Relaxed structures from a DFT study of Ag at the coincidence interface of Cu(111) with Al-terminated wurtzite AlN(0001)

They can include metastable forms and reference structures, such as a clean host or a free molecule. Learned potentials proposed many of the starting structures, and made any amorphous part.

A periodic cell (AgAl36Cu90N36), relaxed in r2SCAN with the first 31 atoms held:
163
Lattice="8.849 2.1896 0 -6.3207 6.5687 0 0 0 24.834" pbc="T T T"
Al -0.415 1.695 21.163
Al 2.532 2.424 21.188
Al 5.483 3.158 21.188
Al -2.521 3.887 21.188
Al 0.422 4.62 21.188
Al 3.372 5.347 21.188
Al -4.635 6.074 21.163
Al -1.684 6.802 21.188
Al 1.267 7.54 21.163
N 2.532 8.752 21.696
N -2.098 2.185 21.773
N 0.848 2.913 21.769
N 1.684 5.836 21.773
N 4.638 6.561 21.769
N -3.369 7.286 21.773
N -0.419 8.024 21.769
N 3.796 3.643 21.854
N -1.261 5.103 21.875
Cu 6.308 2.039 23.657
Cu -1.423 2.164 23.677
Cu 3.806 2.225 23.672
Cu 1.15 2.269 23.657
Cu 2.563 4.343 23.672
Cu 5.019 4.361 23.672
Cu 1.365 6.432 23.677
Cu 3.929 6.621 23.657
Cu -3.725 6.712 23.677
Cu 2.532 8.752 23.653
Cu -0.07 4.348 23.751
Cu -2.51 4.449 23.751
Cu -1.202 6.512 23.751
Cu 5.042 1.444 0.899
Cu -0.019 1.451 0.854
Cu 2.501 1.488 0.881
Cu -1.273 3.619 0.933
Cu 3.796 3.641 0.905
Cu 6.308 3.596 0.88
Cu 1.27 3.66 0.898
Cu 0.028 5.831 0.934
Cu 2.578 5.838 0.88
Cu 5.075 5.819 0.897
Cu -5.043 5.851 0.853
Cu -2.539 5.852 0.934
Cu 1.279 8 0.853
Cu 1.263 0.717 2.944
Cu 7.588 2.9 2.942
Cu 2.534 7.286 2.942
Cu -2.531 2.895 2.967
Cu 0.006 2.901 2.961
Cu 2.531 2.907 2.966
Cu 5.058 2.904 2.965
Cu -3.795 5.093 2.961
Cu -1.262 5.094 2.976
Cu 1.277 5.095 2.968
Cu 3.797 5.094 2.964
Cu -2.531 7.292 2.97
Cu 0.004 7.288 2.961
Cu -1.269 2.166 5.011
Cu 1.263 2.172 5.017
Cu 3.795 2.172 5.027
Cu 6.318 2.168 5.018
Cu -2.532 4.361 5.026
Cu 0 4.356 5.026
Cu 2.528 4.356 5.026
Cu 5.052 4.361 5.027
Cu 1.269 6.548 5.013
Cu 3.793 6.55 5.017
Cu -3.795 6.556 5.012
Cu -1.263 6.551 5.027
Cu 2.527 8.739 5.001
Cu -0.004 1.435 7.065
Cu 2.524 1.448 7.08
Cu 5.048 1.433 7.096
Cu -1.272 3.602 7.073
Cu 1.259 3.631 7.096
Cu 3.788 3.627 7.089
Cu 6.306 3.619 7.078
Cu -5.061 5.817 7.066
Cu -2.551 5.83 7.075
Cu 0.018 5.824 7.073
Cu 2.536 5.811 7.077
Cu 5.058 5.815 7.097
Cu 1.262 8.007 7.064
Cu 1.268 0.695 9.114
Cu 7.58 2.905 9.112
Cu 2.509 7.266 9.111
Cu -2.567 2.841 9.172
Cu 0.038 2.852 9.153
Cu 2.532 2.901 9.156
Cu 5.034 2.896 9.154
Cu -3.858 5.064 9.155
Cu 1.316 5.079 9.169
Cu 3.787 5.066 9.154
Cu -2.564 7.322 9.175
Cu 0.005 7.328 9.15
Ag -1.272 5.081 9.254
Cu 2.519 8.725 11.126
Cu 1.275 2.124 11.215
Cu -1.244 2.167 11.213
Cu 6.329 2.192 11.207
Cu -3.806 6.505 11.221
Cu 3.745 6.535 11.214
Cu 1.231 6.555 11.211
Cu 3.787 2.162 11.293
Cu 2.519 4.343 11.291
Cu 5.044 4.35 11.288
Cu -2.574 4.313 11.415
Cu 0.039 4.33 11.41
Cu -1.282 6.59 11.413
Al 2.966 0.739 13.597
Al 0.835 2.916 13.606
Al 3.794 3.643 13.584
Al -4.205 4.383 13.606
Al 6.724 4.378 13.598
Al -1.261 5.102 13.629
Al 1.694 5.813 13.597
Al -0.416 8.011 13.605
Al 2.531 8.754 13.619
N -0.433 1.699 14.249
N -4.625 6.088 14.25
N 1.272 7.524 14.248
N 2.527 2.432 14.252
N 5.478 3.15 14.251
N -2.529 3.888 14.268
N 0.424 4.614 14.268
N 3.38 5.348 14.251
N -1.681 6.806 14.268
Al -0.424 1.699 16.157
Al 2.531 2.428 16.154
Al 5.479 3.157 16.153
Al -2.529 3.887 16.166
Al 0.425 4.613 16.166
Al 3.374 5.346 16.153
Al -4.629 6.08 16.157
Al -1.681 6.808 16.166
Al 1.268 7.531 16.156
N 0.847 2.911 16.771
N 3.795 3.644 16.767
N 6.74 4.374 16.772
N -1.262 5.103 16.774
N 1.689 5.829 16.772
N 4.635 6.563 16.771
N -3.365 7.296 16.772
N -0.418 8.025 16.771
N 2.531 8.752 16.76
Al 0.848 2.913 18.672
Al 3.795 3.643 18.663
Al 6.743 4.375 18.671
Al -1.261 5.103 18.669
Al 1.687 5.83 18.671
Al 4.637 6.561 18.671
Al -3.365 7.293 18.671
Al -0.42 8.025 18.671
Al 2.531 8.752 18.664
N -0.42 1.701 19.262
N 2.538 2.43 19.287
N 5.475 3.161 19.287
N -2.523 3.892 19.288
N 0.419 4.616 19.288
N 3.373 5.34 19.286
N -4.628 6.075 19.262
N -1.679 6.802 19.288
N 1.264 7.533 19.262

A periodic cell (AgAl36Cu90N36), relaxed in r2SCAN with the first 31 atoms held:
163
Lattice="8.849 2.1896 0 -6.3207 6.5687 0 0 0 24.834" pbc="T T T"
Al -0.415 1.695 21.163
Al 2.532 2.424 21.188
Al 5.483 3.158 21.188
Al -2.521 3.887 21.188
Al 0.422 4.62 21.188
Al 3.372 5.347 21.188
Al -4.635 6.074 21.163
Al -1.684 6.802 21.188
Al 1.267 7.54 21.163
N 2.532 8.752 21.696
N -2.098 2.185 21.773
N 0.848 2.913 21.769
N 1.684 5.836 21.773
N 4.638 6.561 21.769
N -3.369 7.286 21.773
N -0.419 8.024 21.769
N 3.796 3.643 21.854
N -1.261 5.103 21.875
Cu 6.308 2.039 23.657
Cu -1.423 2.164 23.677
Cu 3.806 2.225 23.672
Cu 1.15 2.269 23.657
Cu 2.563 4.343 23.672
Cu 5.019 4.361 23.672
Cu 1.365 6.432 23.677
Cu 3.929 6.621 23.657
Cu -3.725 6.712 23.677
Cu 2.532 8.752 23.653
Cu -0.07 4.348 23.751
Cu -2.51 4.449 23.751
Cu -1.202 6.512 23.751
Cu 5.035 1.448 0.896
Cu -0.026 1.456 0.854
Cu 2.494 1.489 0.879
Cu -1.279 3.623 0.937
Cu 3.787 3.644 0.901
Cu 6.301 3.602 0.88
Cu 1.261 3.663 0.898
Cu 0.019 5.836 0.935
Cu 2.569 5.843 0.879
Cu 5.069 5.822 0.897
Cu -5.05 5.853 0.853
Cu -2.546 5.855 0.934
Cu 1.272 8.005 0.853
Cu 1.25 0.722 2.941
Cu 7.573 2.913 2.941
Cu 2.516 7.295 2.939
Cu -2.544 2.906 2.973
Cu -0.009 2.91 2.968
Cu 2.514 2.91 2.958
Cu 5.04 2.916 2.957
Cu -3.807 5.099 2.961
Cu -1.277 5.102 2.984
Cu 1.258 5.102 2.966
Cu 3.78 5.102 2.956
Cu -2.542 7.299 2.967
Cu -0.014 7.299 2.959
Cu -1.29 2.187 5.025
Cu 1.242 2.174 5.018
Cu 3.773 2.183 5.018
Cu 6.288 2.194 5.003
Cu 8.825 2.184 4.994
Cu -2.554 4.375 5.042
Cu -0.024 4.369 5.041
Cu 2.501 4.354 5.007
Cu 5.024 4.38 5.022
Cu -3.801 6.564 5.008
Cu -1.28 6.563 5.039
Cu 1.236 6.557 5.007
Cu 3.766 6.56 5.005
Cu -5.055 5.848 7.027
Cu 2.493 5.785 7.027
Cu 1.195 8.037 7.021
Cu -0.04 1.449 7.074
Cu 2.508 1.457 7.077
Cu 5.017 1.455 7.09
Cu -1.304 3.646 7.116
Cu 1.227 3.625 7.091
Cu 3.758 3.635 7.079
Cu 6.268 3.659 7.076
Cu -2.543 5.835 7.114
Cu -0.027 5.825 7.118
Cu 5.014 5.839 7.099
Cu 1.25 0.765 9.117
Cu 2.5 2.914 9.15
Cu 5.003 2.909 9.149
Cu 7.504 2.959 9.114
Ag 2.474 7.273 9.119
Cu -2.579 2.916 9.173
Cu -0.043 2.911 9.156
Cu 1.194 5.041 9.181
Cu 3.773 5.042 9.157
Cu -3.782 5.088 9.171
Cu -1.305 5.094 9.225
Cu -2.582 7.295 9.178
Cu -0.117 7.286 9.166
Cu -1.301 2.192 11.214
Cu 1.226 2.176 11.204
Cu 6.28 2.198 11.2
Cu 8.791 2.227 11.182
Cu -3.869 6.543 11.228
Cu 3.744 2.179 11.281
Cu -2.584 4.362 11.341
Cu -0.045 4.361 11.333
Cu 2.472 4.373 11.289
Cu 5.013 4.37 11.286
Cu 3.734 6.545 11.273
Cu -1.341 6.57 11.342
Cu 1.162 6.569 11.28
Al 2.974 0.736 13.6
Al 0.842 2.915 13.603
Al 3.803 3.639 13.583
Al -4.193 4.377 13.618
Al 6.734 4.369 13.604
Al -1.253 5.097 13.607
Al 1.709 5.808 13.613
Al -6.304 6.559 13.643
Al -0.402 8.001 13.599
N 5.486 3.14 14.249
N -0.422 1.697 14.255
N 2.534 2.43 14.252
N -2.516 3.883 14.263
N 0.43 4.611 14.264
N 3.394 5.34 14.262
N -4.611 6.083 14.261
N -1.67 6.8 14.258
N 1.282 7.519 14.259
Al -0.417 1.697 16.161
Al 2.537 2.425 16.154
Al 5.486 3.152 16.152
Al -2.521 3.885 16.163
Al 0.429 4.61 16.163
Al 3.382 5.341 16.161
Al -4.62 6.076 16.165
Al -1.674 6.803 16.159
Al 1.273 7.527 16.163
N 0.853 2.91 16.773
N 3.802 3.639 16.77
N -4.205 4.369 16.774
N 6.745 4.371 16.771
N -1.256 5.1 16.773
N 1.695 5.824 16.773
N -6.312 6.56 16.762
N -3.356 7.294 16.772
N -0.413 8.02 16.772
Al -2.103 2.184 18.671
Al 0.852 2.913 18.672
Al 3.799 3.641 18.664
Al -1.258 5.102 18.667
Al 1.69 5.828 18.672
Al -6.314 6.561 18.666
Al 4.641 6.559 18.673
Al -3.361 7.292 18.671
Al -0.417 8.023 18.672
N -0.417 1.7 19.262
N 2.541 2.428 19.287
N 5.479 3.159 19.287
N -2.519 3.89 19.288
N 0.421 4.615 19.289
N 3.377 5.338 19.287
N -4.625 6.074 19.262
N -1.676 6.8 19.289
N 1.267 7.532 19.261

A periodic cell (Al36Cu91N36), relaxed in r2SCAN with the first 31 atoms held:
163
Lattice="8.849 2.1896 0 -6.3207 6.5687 0 0 0 24.834" pbc="T T T"
Al -0.415 1.695 21.163
Al 2.532 2.424 21.188
Al 5.483 3.158 21.188
Al -2.521 3.887 21.188
Al 0.422 4.62 21.188
Al 3.372 5.347 21.188
Al -4.635 6.074 21.163
Al -1.684 6.802 21.188
Al 1.267 7.54 21.163
N 2.532 8.752 21.696
N -2.098 2.185 21.773
N 0.848 2.913 21.769
N 1.684 5.836 21.773
N 4.638 6.561 21.769
N -3.369 7.286 21.773
N -0.419 8.024 21.769
N 3.796 3.643 21.854
N -1.261 5.103 21.875
Cu 6.308 2.039 23.657
Cu -1.423 2.164 23.677
Cu 3.806 2.225 23.672
Cu 1.15 2.269 23.657
Cu 2.563 4.343 23.672
Cu 5.019 4.361 23.672
Cu 1.365 6.432 23.677
Cu 3.929 6.621 23.657
Cu -3.725 6.712 23.677
Cu 2.532 8.752 23.653
Cu -0.07 4.348 23.751
Cu -2.51 4.449 23.751
Cu -1.202 6.512 23.751
Cu -0.016 1.448 0.858
Cu 5.044 1.44 0.903
Cu 2.504 1.483 0.885
Cu -1.27 3.616 0.938
Cu 3.798 3.638 0.906
Cu 6.311 3.594 0.884
Cu 1.271 3.657 0.902
Cu -5.041 5.847 0.858
Cu -2.537 5.848 0.939
Cu 0.029 5.829 0.939
Cu 2.579 5.836 0.883
Cu 5.078 5.816 0.901
Cu 1.28 7.998 0.858
Cu 1.268 0.708 2.953
Cu -2.525 2.891 2.976
Cu 0.011 2.896 2.971
Cu 2.534 2.901 2.97
Cu 5.062 2.898 2.969
Cu 7.593 2.897 2.952
Cu -3.79 5.085 2.971
Cu -1.258 5.088 2.987
Cu 1.279 5.09 2.977
Cu 3.8 5.089 2.968
Cu -2.527 7.285 2.979
Cu 0.007 7.284 2.971
Cu 2.536 7.28 2.952
Cu -1.261 2.165 5.03
Cu 1.272 2.16 5.026
Cu 3.801 2.163 5.032
Cu 6.325 2.165 5.027
Cu 0.004 4.349 5.044
Cu 2.533 4.347 5.031
Cu -2.525 4.354 5.045
Cu 5.058 4.354 5.032
Cu -3.784 6.541 5.03
Cu -1.257 6.541 5.045
Cu 1.267 6.538 5.029
Cu 3.794 6.54 5.026
Cu 2.533 8.731 5.017
Cu 0.002 1.431 7.081
Cu 2.54 1.429 7.091
Cu 5.059 1.428 7.101
Cu -1.265 3.619 7.12
Cu 1.269 3.614 7.101
Cu 3.795 3.616 7.092
Cu 6.316 3.622 7.089
Cu -5.048 5.804 7.081
Cu -2.519 5.806 7.12
Cu 0.002 5.799 7.117
Cu 2.531 5.797 7.087
Cu 5.058 5.805 7.103
Cu 1.264 7.992 7.078
Cu 1.276 0.691 9.118
Cu 7.581 2.889 9.115
Cu 2.524 7.25 9.114
Cu -2.531 2.88 9.177
Cu 0.012 2.888 9.163
Cu 2.54 2.882 9.156
Cu 5.048 2.888 9.153
Cu -3.79 5.057 9.163
Cu -1.264 5.07 9.219
Cu 1.267 5.065 9.172
Cu 3.789 5.058 9.154
Cu -2.527 7.264 9.177
Cu -0.012 7.264 9.156
Cu 2.528 8.711 11.124
Cu -1.242 2.142 11.216
Cu 1.276 2.12 11.209
Cu 6.333 2.166 11.196
Cu -3.803 6.502 11.223
Cu 1.251 6.542 11.207
Cu 3.765 6.523 11.203
Cu 3.799 2.142 11.284
Cu -2.536 4.324 11.328
Cu 0.009 4.332 11.322
Cu 2.518 4.33 11.28
Cu 5.056 4.342 11.278
Cu -1.268 6.537 11.321
Al 2.963 0.743 13.592
Al 0.834 2.919 13.592
Al 3.794 3.644 13.576
Al -4.202 4.384 13.593
Al 6.722 4.376 13.594
Al -1.261 5.103 13.596
Al 1.698 5.816 13.593
Al -6.319 6.566 13.615
Al -0.419 8.011 13.593
N -0.432 1.702 14.242
N 2.525 2.436 14.247
N 5.476 3.149 14.245
N 3.383 5.349 14.245
N -4.626 6.088 14.242
N 1.27 7.526 14.241
N -2.526 3.891 14.251
N 0.422 4.617 14.251
N -1.682 6.804 14.252
Al 2.53 2.429 16.149
Al 5.479 3.157 16.148
Al 3.375 5.347 16.147
Al 1.266 7.532 16.15
Al -0.423 1.701 16.151
Al -2.528 3.889 16.153
Al 0.423 4.615 16.153
Al -4.629 6.08 16.151
Al -1.681 6.807 16.153
N 0.846 2.914 16.765
N 3.795 3.645 16.763
N 6.739 4.376 16.765
N -1.262 5.104 16.766
N 1.689 5.829 16.764
N 4.637 6.564 16.765
N -3.365 7.297 16.765
N -0.419 8.024 16.765
N 2.53 8.753 16.754
Al 0.848 2.915 18.668
Al 3.795 3.644 18.66
Al 6.743 4.377 18.667
Al -1.261 5.104 18.663
Al 1.687 5.83 18.666
Al 4.638 6.561 18.667
Al -3.365 7.293 18.667
Al -0.42 8.025 18.667
Al 2.531 8.753 18.66
N -0.42 1.702 19.259
N 2.537 2.43 19.284
N 5.475 3.161 19.284
N -2.522 3.892 19.286
N 0.419 4.617 19.286
N 3.373 5.34 19.284
N -4.628 6.076 19.259
N -1.68 6.802 19.286
N 1.264 7.534 19.259

A slab (AgAl36Cu91N36, net moment 0.8 μB), relaxed in r2SCAN with the first 31 atoms held:
164
Lattice="8.849 2.1896 0 -6.3207 6.5687 0 0 0 35.53" pbc="T T F"
Al -0.415 1.694 14.159
Al 2.531 2.423 14.184
Al 5.483 3.157 14.184
Al -2.521 3.886 14.184
Al 0.422 4.619 14.184
Al 3.371 5.346 14.184
Al -4.636 6.073 14.159
Al -1.685 6.801 14.184
Al 1.267 7.539 14.159
N 2.531 8.751 14.692
N -2.099 2.185 14.769
N 0.847 2.913 14.765
N 3.795 3.642 14.85
N 1.684 5.836 14.769
N 4.637 6.56 14.765
N -3.369 7.286 14.769
N -0.42 8.023 14.765
N -1.261 5.102 14.871
Cu 2.531 8.751 16.649
Cu 6.308 2.038 16.653
Cu -1.423 2.163 16.673
Cu 3.805 2.225 16.668
Cu 1.149 2.268 16.653
Cu -0.071 4.347 16.747
Cu 2.562 4.343 16.668
Cu -2.511 4.448 16.747
Cu 5.018 4.36 16.668
Cu 1.365 6.431 16.673
Cu -1.203 6.511 16.747
Cu 3.928 6.621 16.653
Cu -3.726 6.712 16.673
Ag 0.057 6.315 4.528
Al 3.753 3.662 6.506
Al -1.207 5.144 6.521
Al 4.597 6.569 6.536
Al 2.522 8.695 6.545
Al 0.864 2.964 6.579
Al 1.669 5.848 6.58
Al -0.375 7.936 6.572
Al 6.751 4.367 6.907
Al -3.371 7.288 6.973
N 5.462 3.111 7.135
N -0.378 1.685 7.181
N 2.527 2.444 7.247
N -2.524 3.921 7.155
N 3.369 5.345 7.226
N 0.424 4.616 7.282
N -4.649 6.061 7.26
N -1.676 6.8 7.286
N 1.281 7.541 7.311
Al 5.456 3.124 9.125
Al -2.531 3.921 9.127
Al 3.368 5.346 9.136
Al -0.384 1.684 9.15
Al 2.523 2.455 9.182
Al 0.427 4.619 9.166
Al -4.657 6.053 9.192
Al -1.658 6.796 9.196
Al 1.272 7.532 9.188
N 6.739 4.371 9.647
N 3.802 3.647 9.744
N -3.371 7.294 9.717
N 0.843 2.915 9.764
N -1.262 5.093 9.764
N 1.694 5.825 9.771
N 4.64 6.548 9.75
N -0.42 8.027 9.767
N 2.529 8.756 9.771
Al 6.741 4.375 11.639
Al 0.845 2.916 11.68
Al 3.798 3.646 11.662
Al -1.261 5.097 11.673
Al 1.689 5.827 11.679
Al 4.638 6.552 11.673
Al -3.367 7.291 11.667
Al -0.42 8.026 11.682
Al 2.528 8.752 11.683
N -0.429 1.704 12.228
N -4.626 6.071 12.231
N 1.262 7.531 12.242
N 2.539 2.427 12.253
N 5.48 3.167 12.251
N -2.522 3.881 12.253
N 0.418 4.615 12.269
N 3.374 5.336 12.266
N -1.684 6.8 12.257
Cu 5.041 1.445 18.731
Cu -0.019 1.452 18.685
Cu 2.501 1.491 18.713
Cu 3.797 3.643 18.737
Cu 6.308 3.594 18.712
Cu 1.271 3.664 18.73
Cu 2.582 5.84 18.712
Cu 5.079 5.818 18.73
Cu -5.04 5.852 18.685
Cu 1.28 8 18.685
Cu -1.271 3.619 18.765
Cu 0.03 5.834 18.765
Cu -2.538 5.854 18.765
Cu 1.264 0.718 20.781
Cu -2.527 2.896 20.805
Cu 0.009 2.904 20.798
Cu 2.531 2.911 20.802
Cu 5.058 2.905 20.802
Cu 7.59 2.903 20.78
Cu -3.793 5.095 20.798
Cu -1.26 5.097 20.809
Cu 1.28 5.101 20.805
Cu 3.8 5.097 20.802
Cu -2.533 7.295 20.806
Cu 0.004 7.293 20.798
Cu 2.535 7.29 20.78
Cu 2.529 8.743 22.849
Cu -1.262 2.172 22.857
Cu 1.267 2.172 22.858
Cu 3.793 2.175 22.867
Cu 6.322 2.176 22.858
Cu -2.529 4.362 22.863
Cu 0.004 4.363 22.863
Cu 2.531 4.363 22.867
Cu 5.056 4.362 22.867
Cu -3.794 6.553 22.857
Cu -1.264 6.554 22.863
Cu 1.266 6.556 22.857
Cu 3.791 6.554 22.858
Cu -0.002 1.446 24.921
Cu 2.526 1.445 24.925
Cu 5.056 1.447 24.926
Cu -1.266 3.635 24.924
Cu 1.263 3.634 24.926
Cu 3.791 3.636 24.932
Cu 6.32 3.637 24.926
Cu -5.06 5.826 24.921
Cu -2.531 5.825 24.923
Cu -0.001 5.826 24.923
Cu 2.526 5.826 24.926
Cu 5.053 5.826 24.926
Cu 1.263 8.016 24.921
Cu 1.259 0.71 26.981
Cu -2.533 2.9 26.982
Cu -0.005 2.9 26.981
Cu 2.523 2.9 26.984
Cu 5.053 2.9 26.984
Cu 7.581 2.9 26.981
Cu -3.799 5.09 26.981
Cu -1.269 5.09 26.98
Cu 1.259 5.09 26.981
Cu 3.787 5.09 26.984
Cu -2.533 7.28 26.982
Cu -0.004 7.28 26.981
Cu 2.523 7.279 26.981
Cu -1.268 2.169 29.023
Cu 1.26 2.168 29.024
Cu 3.789 2.169 29.025
Cu 6.318 2.169 29.024
Cu -2.533 4.359 29.022
Cu -0.005 4.358 29.022
Cu 2.524 4.358 29.025
Cu 5.053 4.359 29.024
Cu -3.796 6.548 29.023
Cu -1.268 6.548 29.022
Cu 1.26 6.548 29.023
Cu 3.788 6.548 29.024
Cu 2.525 8.737 29.024

A slab (AgAl36Cu91N36, net moment 0.8 μB), relaxed in r2SCAN with the first 31 atoms held:
164
Lattice="8.849 2.1896 0 -6.3207 6.5687 0 0 0 35.53" pbc="T T F"
Al -0.415 1.694 14.159
Al 2.531 2.423 14.184
Al 5.483 3.157 14.184
Al -2.521 3.886 14.184
Al 0.422 4.619 14.184
Al 3.371 5.346 14.184
Al -4.636 6.073 14.159
Al -1.685 6.801 14.184
Al 1.267 7.539 14.159
N 2.531 8.751 14.692
N -2.099 2.185 14.769
N 0.847 2.913 14.765
N 3.795 3.642 14.85
N 1.684 5.836 14.769
N 4.637 6.56 14.765
N -3.369 7.286 14.769
N -0.42 8.023 14.765
N -1.261 5.102 14.871
Cu 2.531 8.751 16.649
Cu 6.308 2.038 16.653
Cu -1.423 2.163 16.673
Cu 3.805 2.225 16.668
Cu 1.149 2.268 16.653
Cu -0.071 4.347 16.747
Cu 2.562 4.343 16.668
Cu -2.511 4.448 16.747
Cu 5.018 4.36 16.668
Cu 1.365 6.431 16.673
Cu -1.203 6.511 16.747
Cu 3.928 6.621 16.653
Cu -3.726 6.712 16.673
Ag -0.491 1.714 4.545
Al 5.925 1.522 6.49
Al 0.785 2.845 6.546
Al 3.831 3.645 6.544
Al 4.661 6.541 6.531
Al -0.034 0.096 6.585
Al -2.062 2.153 6.617
Al -1.272 5.035 6.587
Al 2.938 0.731 6.802
Al 1.697 5.838 6.985
N -1.653 6.794 7.127
N 2.52 2.457 7.197
N -2.535 3.866 7.247
N 0.422 4.587 7.202
N 3.403 5.34 7.232
N -4.663 6.061 7.181
N 1.269 7.569 7.208
N 5.48 3.163 7.26
N -0.421 1.712 7.415
Al 2.523 2.449 9.142
Al -4.652 6.061 9.143
Al -1.66 6.803 9.117
Al 5.483 3.162 9.154
Al -2.531 3.873 9.155
Al 0.406 4.582 9.162
Al 3.411 5.335 9.17
Al 1.259 7.577 9.164
Al -0.422 1.702 9.252
N -1.265 5.104 9.731
N 1.686 5.832 9.672
N -3.362 7.291 9.68
N -0.428 8.022 9.745
N 0.862 2.921 9.789
N 3.795 3.637 9.756
N -4.207 4.376 9.755
N 6.726 4.377 9.794
N 2.538 8.742 9.778
Al 1.685 5.831 11.65
Al -3.363 7.291 11.646
Al 0.856 2.917 11.693
Al 3.796 3.639 11.666
Al -4.208 4.373 11.674
Al 6.736 4.378 11.692
Al -1.264 5.104 11.658
Al -0.425 8.023 11.67
Al 2.535 8.746 11.687
N -0.419 1.701 12.24
N 3.368 5.341 12.248
N -4.62 6.078 12.235
N 1.26 7.526 12.229
N 2.544 2.42 12.26
N 5.473 3.156 12.269
N -2.522 3.897 12.269
N 0.419 4.624 12.255
N -1.685 6.8 12.252
Cu 5.04 1.444 18.731
Cu -0.019 1.452 18.685
Cu 2.5 1.491 18.713
Cu 3.796 3.642 18.737
Cu 6.308 3.594 18.712
Cu 1.27 3.664 18.73
Cu 2.581 5.84 18.713
Cu 5.078 5.818 18.73
Cu -5.041 5.851 18.685
Cu 1.28 8 18.685
Cu -1.272 3.619 18.765
Cu 0.029 5.834 18.766
Cu -2.539 5.853 18.766
Cu 1.263 0.718 20.781
Cu -2.528 2.896 20.805
Cu 0.008 2.904 20.798
Cu 2.53 2.912 20.802
Cu 5.057 2.905 20.802
Cu 7.589 2.903 20.78
Cu -3.794 5.095 20.798
Cu -1.261 5.097 20.81
Cu 1.279 5.101 20.805
Cu 3.799 5.098 20.802
Cu -2.534 7.295 20.806
Cu 0.003 7.293 20.798
Cu 2.534 7.29 20.781
Cu 2.528 8.744 22.849
Cu -1.263 2.172 22.857
Cu 1.266 2.173 22.858
Cu 3.791 2.176 22.867
Cu 6.321 2.177 22.858
Cu -2.53 4.362 22.863
Cu 0.003 4.363 22.863
Cu 2.53 4.364 22.867
Cu 5.055 4.363 22.867
Cu -3.796 6.554 22.857
Cu -1.265 6.555 22.863
Cu 1.265 6.556 22.857
Cu 3.79 6.554 22.858
Cu -0.003 1.447 24.921
Cu 2.525 1.447 24.925
Cu 5.055 1.448 24.926
Cu -1.267 3.636 24.924
Cu 1.261 3.636 24.926
Cu 3.79 3.637 24.932
Cu 6.318 3.638 24.926
Cu -5.061 5.827 24.921
Cu -2.532 5.827 24.923
Cu -0.003 5.827 24.923
Cu 2.525 5.827 24.926
Cu 5.052 5.828 24.926
Cu 1.262 8.017 24.921
Cu 1.258 0.712 26.981
Cu -2.534 2.902 26.982
Cu -0.006 2.901 26.981
Cu 2.522 2.901 26.984
Cu 5.052 2.902 26.984
Cu 7.58 2.901 26.981
Cu -3.8 5.092 26.981
Cu -1.27 5.092 26.98
Cu 1.258 5.091 26.981
Cu 3.786 5.091 26.984
Cu -2.534 7.281 26.982
Cu -0.005 7.281 26.981
Cu 2.522 7.281 26.981
Cu -1.269 2.171 29.023
Cu 1.259 2.17 29.024
Cu 3.788 2.171 29.025
Cu 6.317 2.171 29.024
Cu -2.534 4.361 29.022
Cu -0.006 4.36 29.022
Cu 2.523 4.36 29.025
Cu 5.052 4.361 29.024
Cu 1.259 6.55 29.023
Cu -3.797 6.55 29.023
Cu -1.269 6.55 29.022
Cu 3.787 6.551 29.024
Cu 2.524 8.739 29.024
